Relaxed structures from a DFT study of these cases:
- a layer of atomic N on the Si-terminated tetragonal MoSi2(112) surface; 4.8 N atoms/nm²
- subsurface interstitial N under the Si-terminated tetragonal MoSi2(112) surface
- inward diffusion of N at the Si-terminated tetragonal MoSi2(112) surface
- outward diffusion of N at the Si-terminated tetragonal MoSi2(112) surface
- the transition state for diffusion of N into the Si-terminated tetragonal MoSi2(112) surface

They can include metastable forms, forms that only their symmetry keeps from distorting, and reference structures, such as a clean host or a free molecule. Many lattices were held, and may come from another functional. Learned potentials proposed many of the starting structures, and made any amorphous part.

A slab (20 Mo, 4 N and 48 Si atoms), relaxed in rev-vdW-DF2 with the first 20 atoms held:
72
Lattice="9.0932 0 0 -4.5466 9.0856 0 0 0 24" pbc="T T F"
Si 2.273 3.452 5.5
Si 6.82 3.452 5.5
Si -2.273 7.995 5.5
Si 2.273 7.995 5.5
Si 0 2.289 6.172
Si 4.546 2.289 6.172
Si 0 6.832 6.172
Si 4.546 6.832 6.172
Mo 2.273 1.168 6.82
Mo 6.82 1.168 6.82
Mo -2.273 5.711 6.82
Mo 2.273 5.711 6.82
Si 0 0.047 7.468
Si 4.546 0.047 7.468
Si 0 4.59 7.468
Si 4.546 4.59 7.468
Si 2.273 3.426 8.141
Si 6.82 3.426 8.141
Si -2.273 7.969 8.141
Si 2.273 7.969 8.141
Mo -0.001 2.297 8.794
Mo 4.55 2.295 8.795
Mo 0 6.835 8.794
Mo 4.546 6.836 8.794
Si 2.273 1.164 9.399
Si 6.822 1.16 9.405
Si -2.272 5.7 9.396
Si 2.272 5.705 9.41
Si -0.002 0.015 10.116
Si 4.549 0.002 10.094
Si 4.546 4.544 10.096
Si 0.001 4.55 10.112
Mo -2.267 7.964 10.744
Mo 2.282 3.43 10.754
Mo 6.814 3.436 10.763
Mo 2.265 7.957 10.762
Si 0.004 2.301 11.41
Si 4.554 2.297 11.418
Si -0.004 6.843 11.415
Si 4.537 6.842 11.397
Si 2.281 1.129 12.037
Si 6.833 1.161 12.074
Si -2.28 5.697 12.058
Si 2.26 5.681 12.114
Mo 0.001 0.023 12.66
Mo 4.583 0.006 12.716
Mo 4.516 4.548 12.767
Mo -0.003 4.551 12.765
Si 2.245 3.376 13.311
Si 2.3 7.971 13.344
Si 6.816 3.419 13.367
Si -2.316 7.99 13.355
Si -0.066 6.824 14.046
Si 4.526 6.846 14.006
Si 0.008 2.198 14.141
Si 4.593 2.247 14.106
Mo 2.393 1.111 14.595
Mo 6.822 1.132 14.632
Mo -2.351 5.747 14.615
Mo 2.207 5.625 14.736
Si 4.424 4.697 15.334
Si 0.215 9.078 15.314
Si -0.139 4.789 15.397
Si 2.197 3.272 15.832
N 0.831 2.078 15.926
Si 6.992 3.394 15.938
Si 2.357 7.862 15.851
Si -2.429 7.922 16.011
N 7.926 0.079 16.241
N 3.365 0.004 16.272
N 5.802 4.584 16.324
Si 0.455 0.433 16.465

A slab (20 Mo, 4 N and 48 Si atoms), relaxed in rev-vdW-DF2 with the first 20 atoms held:
72
Lattice="9.0932 0 0 -4.5466 9.0856 0 0 0 24" pbc="T T F"
Si 2.273 3.452 5.5
Si 6.82 3.452 5.5
Si -2.273 7.995 5.5
Si 2.273 7.995 5.5
Si 0 2.289 6.172
Si 4.546 2.289 6.172
Si 0 6.832 6.172
Si 4.546 6.832 6.172
Mo 2.273 1.168 6.82
Mo 6.82 1.168 6.82
Mo -2.273 5.711 6.82
Mo 2.273 5.711 6.82
Si 0 0.047 7.468
Si 4.546 0.047 7.468
Si 0 4.59 7.468
Si 4.546 4.59 7.468
Si 2.273 3.426 8.141
Si 6.82 3.426 8.141
Si -2.273 7.969 8.141
Si 2.273 7.969 8.141
Mo 0.002 2.292 8.804
Mo 4.547 2.296 8.795
Mo 0 6.837 8.803
Mo 4.546 6.836 8.8
Si 2.274 1.161 9.406
Si 6.819 1.164 9.399
Si -2.274 5.706 9.403
Si 2.274 5.703 9.398
Si 4.545 0.008 10.095
Si 9.092 0 10.104
Si -0.001 4.546 10.099
Si 4.549 4.545 10.1
Mo 2.269 3.419 10.759
Mo 6.822 3.432 10.752
Mo -2.281 7.964 10.766
Mo 2.277 7.966 10.756
Si -0.004 2.295 11.426
Si 4.554 2.302 11.42
Si -0.002 6.848 11.415
Si 4.547 6.847 11.424
Si 2.277 5.675 12.047
Si 2.272 1.129 12.09
Si 6.824 1.155 12.051
Si -2.266 5.692 12.075
Mo 4.548 0.035 12.692
Mo -0.003 4.547 12.742
Mo 4.554 4.558 12.744
Mo -0.007 0.013 12.78
Si 2.296 3.365 13.316
Si 6.816 3.427 13.349
Si 2.254 7.936 13.325
Si -2.272 7.966 13.379
Si -0.021 6.787 14.046
Si 0.026 2.258 14.132
Si 4.547 2.251 14.117
Si 4.539 6.783 14.084
Mo 6.8 1.167 14.597
Mo 2.262 5.612 14.579
Mo 2.313 1.077 14.745
Mo -2.262 5.709 14.674
Si 0.283 9.036 15.265
Si -0.043 4.61 15.386
Si 4.371 4.604 15.352
Si 4.303 9.046 15.391
Si 1.98 3.345 15.799
Si 6.902 3.331 15.903
Si 1.964 7.588 15.963
Si -2.216 7.905 16.152
N 1.141 0.055 16.285
N 3.503 0.106 16.26
N 5.768 4.555 16.334
N 2.942 8.915 16.38

A slab (20 Mo, 4 N and 48 Si atoms), relaxed in rev-vdW-DF2 with the first 20 atoms held:
72
Lattice="9.0932 0 0 -4.5466 9.0856 0 0 0 24" pbc="T T F"
Si 2.273 3.452 5.5
Si 6.82 3.452 5.5
Si -2.273 7.995 5.5
Si 2.273 7.995 5.5
Si 0 2.289 6.172
Si 4.546 2.289 6.172
Si 0 6.832 6.172
Si 4.546 6.832 6.172
Mo 2.273 1.168 6.82
Mo 6.82 1.168 6.82
Mo -2.273 5.711 6.82
Mo 2.273 5.711 6.82
Si 0 0.047 7.468
Si 4.546 0.047 7.468
Si 0 4.59 7.468
Si 4.546 4.59 7.468
Si 2.273 3.426 8.141
Si 6.82 3.426 8.141
Si -2.273 7.969 8.141
Si 2.273 7.969 8.141
Mo 0.002 2.29 8.829
Mo 4.547 2.284 8.837
Mo -0.012 6.836 8.802
Mo 4.545 6.841 8.801
Si 2.28 1.161 9.417
Si 6.823 1.153 9.407
Si -2.269 5.699 9.392
Si 2.265 5.713 9.392
Si -0.002 4.547 10.1
Si 4.575 4.569 10.057
Si -0.017 9.051 10.095
Si 4.541 9.083 10.105
Mo 2.242 3.471 10.705
Mo 6.805 3.4 10.779
Mo -2.261 7.947 10.757
Mo 2.258 7.964 10.779
Si 4.636 2.132 11.398
Si 0.002 2.273 11.446
Si -0.001 6.837 11.437
Si 4.533 6.871 11.408
Si -2.246 5.679 12.034
Si 2.183 1.005 12.101
Si 6.823 1.108 12.123
Si 2.232 5.709 12.08
N 3.516 3.102 12.366
Mo 4.613 4.725 12.687
Mo 0.015 4.507 12.753
Mo -0.012 9.07 12.782
Mo 4.504 9.06 12.777
Si 6.799 3.368 13.34
Si -2.278 7.898 13.366
Si 2.246 7.909 13.384
Si 2.141 3.277 13.479
Si -0.021 2.178 14.145
Si -0.029 6.734 14.133
Si 4.503 6.781 14.145
Si 4.571 2.071 14.488
Mo -2.288 5.614 14.623
Mo 2.27 5.573 14.626
Mo 2.217 1.057 14.702
Mo 6.81 1.081 14.701
Si 4.352 4.405 15.304
Si -0.026 4.532 15.376
Si -4.42 8.963 15.414
Si 0.18 8.887 15.481
Si 6.952 3.298 15.912
Si 2.034 3.332 15.975
Si -2.409 7.74 15.984
Si 2.165 7.706 15.99
N 5.781 4.524 16.258
N -1.313 9.025 16.317
N 3.243 9.023 16.345

A slab (20 Mo, 4 N and 48 Si atoms), relaxed in rev-vdW-DF2 with the first 20 atoms held:
72
Lattice="9.0932 0 0 -4.5466 9.0856 0 0 0 24" pbc="T T F"
Si 2.273 3.452 5.5
Si 6.82 3.452 5.5
Si -2.273 7.995 5.5
Si 2.273 7.995 5.5
Si 0 2.289 6.172
Si 4.546 2.289 6.172
Si 0 6.832 6.172
Si 4.546 6.832 6.172
Mo 2.273 1.168 6.82
Mo 6.82 1.168 6.82
Mo -2.273 5.711 6.82
Mo 2.273 5.711 6.82
Si 0 0.047 7.468
Si 4.546 0.047 7.468
Si 0 4.59 7.468
Si 4.546 4.59 7.468
Si 2.273 3.426 8.141
Si 6.82 3.426 8.141
Si -2.273 7.969 8.141
Si 2.273 7.969 8.141
Mo -0.001 2.293 8.807
Mo 4.549 2.297 8.785
Mo 0.003 6.839 8.81
Mo 4.544 6.836 8.798
Si 2.274 1.158 9.393
Si 6.817 1.16 9.408
Si -2.269 5.701 9.397
Si 2.27 5.705 9.405
Si 4.541 0.007 10.112
Si 0.004 4.549 10.108
Si 4.551 4.547 10.096
Si 4.539 9.081 10.104
Mo 2.259 3.418 10.743
Mo 6.819 3.409 10.762
Mo -2.264 7.961 10.753
Mo 2.266 7.967 10.779
Si -0.018 2.288 11.425
Si 4.547 2.284 11.392
Si 4.545 6.841 11.403
Si 0.014 6.858 11.446
Si 2.189 1.08 12.061
Si 6.796 1.139 12.107
Si -2.237 5.691 12.055
Si 2.295 5.651 12.096
Mo 4.633 4.611 12.662
Mo 4.54 0.05 12.769
Mo 0.008 4.539 12.753
Mo 4.525 9.081 12.771
N 4.154 2.554 13.189
Si 2.396 3.256 13.278
Si 6.872 3.394 13.354
Si -2.282 7.92 13.352
Si 2.267 7.927 13.369
Si 0.034 2.227 14.116
Si 4.539 6.736 14.057
Si 0.005 6.778 14.096
Mo 2.3 5.588 14.642
Mo -2.23 5.651 14.644
Mo 2.208 1.034 14.734
Mo 6.848 1.121 14.71
Si 4.629 2.25 14.852
Si 0.005 4.629 15.388
Si 0.153 8.945 15.423
Si -4.42 8.983 15.383
Si 4.441 4.549 15.48
Si 2.044 3.287 15.758
Si 2.149 7.747 15.943
Si 7.062 3.353 15.974
Si -2.397 7.757 15.978
N 5.943 4.645 16.347
N 3.263 9.012 16.344
N -1.294 9.005 16.357
